Relaxed point defects in Pd2InAl (Fm-3m)

Each is one defect in a periodic cell, named by the atoms that it adds and removes. Nearby atoms may have rearranged, and its site needn't be the most stable one. Unless it was free, the lattice is the bulk crystal's, which may come from another functional.

One Pd vacancy (Al16In16Pd31), relaxed in r2SCAN:
63
Lattice="-6.335 6.335 -6.335 6.335 6.335 -6.335 6.335 -6.335 -6.335" pbc="T T T"
Pd 4.821 4.821 -17.448
Al 3.168 3.168 -15.836
In 6.299 3.154 -15.801
In 3.154 6.299 -15.801
Al 6.267 6.267 -15.769
Pd 4.682 1.611 -14.184
Pd 1.611 4.682 -14.184
Pd 4.669 4.669 -14.171
Al 6.334 3.168 -12.67
Al 3.168 6.334 -12.67
In 6.299 6.299 -12.656
In 0.179 0.179 -12.491
In 2.989 2.989 -12.491
Pd 4.682 -1.514 -11.059
Pd 4.841 1.584 -11.086
Pd 7.919 1.584 -11.086
Pd 10.997 1.584 -11.086
Pd -1.514 4.682 -11.059
Pd 4.682 4.682 -11.113
Pd 1.584 4.841 -11.086
Pd 1.584 7.919 -11.086
Pd 1.584 10.997 -11.086
In 2.989 0.179 -9.681
In 0.179 2.989 -9.681
Al 3.168 -3.166 -9.502
In 6.299 -3.131 -9.516
Al 6.334 0 -9.502
Al -3.166 3.168 -9.502
In 6.349 3.204 -9.466
In -3.131 6.299 -9.516
Al 0 6.334 -9.502
In 3.204 6.349 -9.466
Al 3.236 3.236 -9.434
Pd 1.611 -1.514 -7.988
Pd 4.669 -1.501 -8.001
Pd -1.514 1.611 -7.988
Pd 4.682 1.557 -7.988
Pd -1.501 4.669 -8.001
Pd 1.557 4.682 -7.988
Pd 7.919 1.584 -7.919
Pd 1.584 7.919 -7.919
Pd 4.821 -4.778 -7.849
Pd 1.584 1.584 -7.829
Pd -4.778 4.821 -7.849
Pd 4.834 4.834 -7.836
In 3.154 -3.131 -6.371
Al 6.267 -3.099 -6.403
In 6.299 0.014 -6.371
In -3.131 3.154 -6.371
Al -3.099 6.267 -6.403
In 0.014 6.299 -6.371
Al 3.168 0 -6.336
Al 0 3.168 -6.336
In 3.204 3.204 -6.321
Al 6.334 3.169 -6.335
Al 3.169 6.334 -6.335
Pd 1.584 -1.584 -4.751
Pd -1.584 1.584 -4.751
Pd 1.584 1.584 -4.751
Pd 4.751 1.584 -4.751
Pd 1.584 4.751 -4.751
Al 0 0 -3.166
Pd 1.584 1.584 -1.673

One In vacancy (Al16In15Pd32), relaxed in r2SCAN:
63
Lattice="-6.335 6.335 -6.335 6.335 6.335 -6.335 6.335 -6.335 -6.335" pbc="T T T"
Al 6.334 6.333 -15.83
Pd 4.76 4.759 -14.335
Pd 8.032 4.635 -14.023
Pd 4.637 8.031 -14.023
In 3.022 3.021 -12.93
Al 6.334 3.165 -12.67
Al 3.167 6.333 -12.67
In 6.334 6.333 -12.67
In 9.646 3.021 -12.409
In 3.022 9.645 -12.409
Pd 11.587 1.081 -11.587
Pd 1.082 11.585 -11.587
Pd 4.637 4.635 -11.316
Pd 4.669 1.572 -11.095
Pd 1.574 4.667 -11.095
Pd 1.674 1.673 -10.995
Pd 7.688 1.696 -10.972
Pd 7.909 4.759 -11.004
Pd 1.697 7.687 -10.972
Pd 4.76 7.907 -11.004
In 3.022 -0.263 -9.647
In 9.646 0.259 -9.647
In -0.261 3.021 -9.647
Al 3.103 3.101 -9.566
In 0.26 9.645 -9.647
Al 6.334 -0.002 -9.502
Al -0.001 6.333 -9.502
Al 6.334 6.333 -9.509
Al 9.438 3.23 -9.438
In 6.074 3.31 -9.358
In 3.311 6.072 -9.358
Al 3.231 9.436 -9.438
Pd 8.032 -1.356 -8.032
Pd 4.637 1.352 -8.032
Pd 1.574 1.572 -8
Pd 1.353 4.635 -8.032
Pd 8.009 4.658 -8.009
Pd -1.354 8.031 -8.032
Pd 4.66 8.008 -8.009
Pd 4.76 -1.668 -7.909
Pd 7.909 1.664 -7.909
Pd -1.666 4.759 -7.909
Pd 1.665 7.907 -7.909
Pd 5.252 5.25 -7.417
In 3.311 3.31 -6.595
Al 6.334 -3.162 -6.335
Al 3.167 -0.002 -6.335
In 6.334 -0.002 -6.335
Al -0.001 3.165 -6.335
Al 6.334 3.158 -6.335
Al -3.161 6.333 -6.335
In -0.001 6.333 -6.335
Al 3.16 6.333 -6.335
Pd 1.697 1.696 -4.981
Pd 4.76 1.664 -4.76
Pd 1.665 4.759 -4.76
Pd 4.66 4.658 -4.66
Pd 4.637 -1.356 -4.637
Pd -1.354 4.635 -4.637
Al 3.231 3.23 -3.231
In 3.022 0.259 -3.023
In 0.26 3.021 -3.023
Pd 1.082 1.081 -1.082

One Al vacancy (Al15In16Pd32), relaxed in r2SCAN:
63
Lattice="-6.335 6.335 -6.335 6.335 6.335 -6.335 6.335 -6.335 -6.335" pbc="T T T"
Al 6.332 6.332 -15.837
Pd 1.603 1.603 -14.241
Pd 4.732 1.603 -14.241
Pd 1.603 4.732 -14.241
Pd 4.732 4.732 -14.241
Al 9.502 0.003 -12.667
Al 6.338 3.167 -12.673
Al 3.167 6.338 -12.673
Al 0.003 9.502 -12.667
In 3.167 3.167 -12.552
Pd 1.603 -1.571 -11.067
Pd 4.732 -1.571 -11.067
Pd 1.521 1.521 -11.149
Pd 4.814 1.521 -11.149
Pd -1.571 1.603 -11.067
Pd 7.906 1.603 -11.067
Pd -1.571 4.732 -11.067
Pd 7.906 4.732 -11.067
Pd 1.521 4.814 -11.149
Pd 4.814 4.814 -11.149
Pd 1.603 7.906 -11.067
Pd 4.732 7.906 -11.067
Al 6.338 -0.003 -9.502
In 9.502 0 -9.502
In 3.167 0.118 -9.502
In 0.118 3.167 -9.502
In 6.217 3.167 -9.502
In 3.167 6.217 -9.502
Al -0.003 6.338 -9.502
In 0 9.502 -9.502
Pd 1.603 -1.571 -7.938
Pd 4.732 -1.571 -7.938
Pd 1.521 1.521 -7.856
Pd 4.814 1.521 -7.856
Pd -1.571 1.603 -7.938
Pd 7.906 1.603 -7.938
Pd -1.571 4.732 -7.938
Pd 7.906 4.732 -7.938
Pd 1.521 4.814 -7.856
Pd 4.814 4.814 -7.856
Pd 1.603 7.906 -7.938
Pd 4.732 7.906 -7.938
In 3.167 3.167 -6.453
In 3.167 -3.167 -6.335
Al 6.332 -3.167 -6.338
In 0 0 -6.335
Al 3.167 -0.003 -6.332
In 6.335 0 -6.335
In -3.167 3.167 -6.335
Al -0.003 3.167 -6.332
Al -3.167 6.332 -6.338
In 0 6.335 -6.335
Pd 1.603 1.603 -4.764
Pd 4.732 1.603 -4.764
Pd 1.603 4.732 -4.764
Pd 4.732 4.732 -4.764
Al 3.167 -3.167 -3.167
Al 0.003 0.003 -3.167
In 3.167 0 -3.167
Al -3.167 3.167 -3.167
In 0 3.167 -3.167
Al 3.167 3.167 -3.167
In 0 0 0
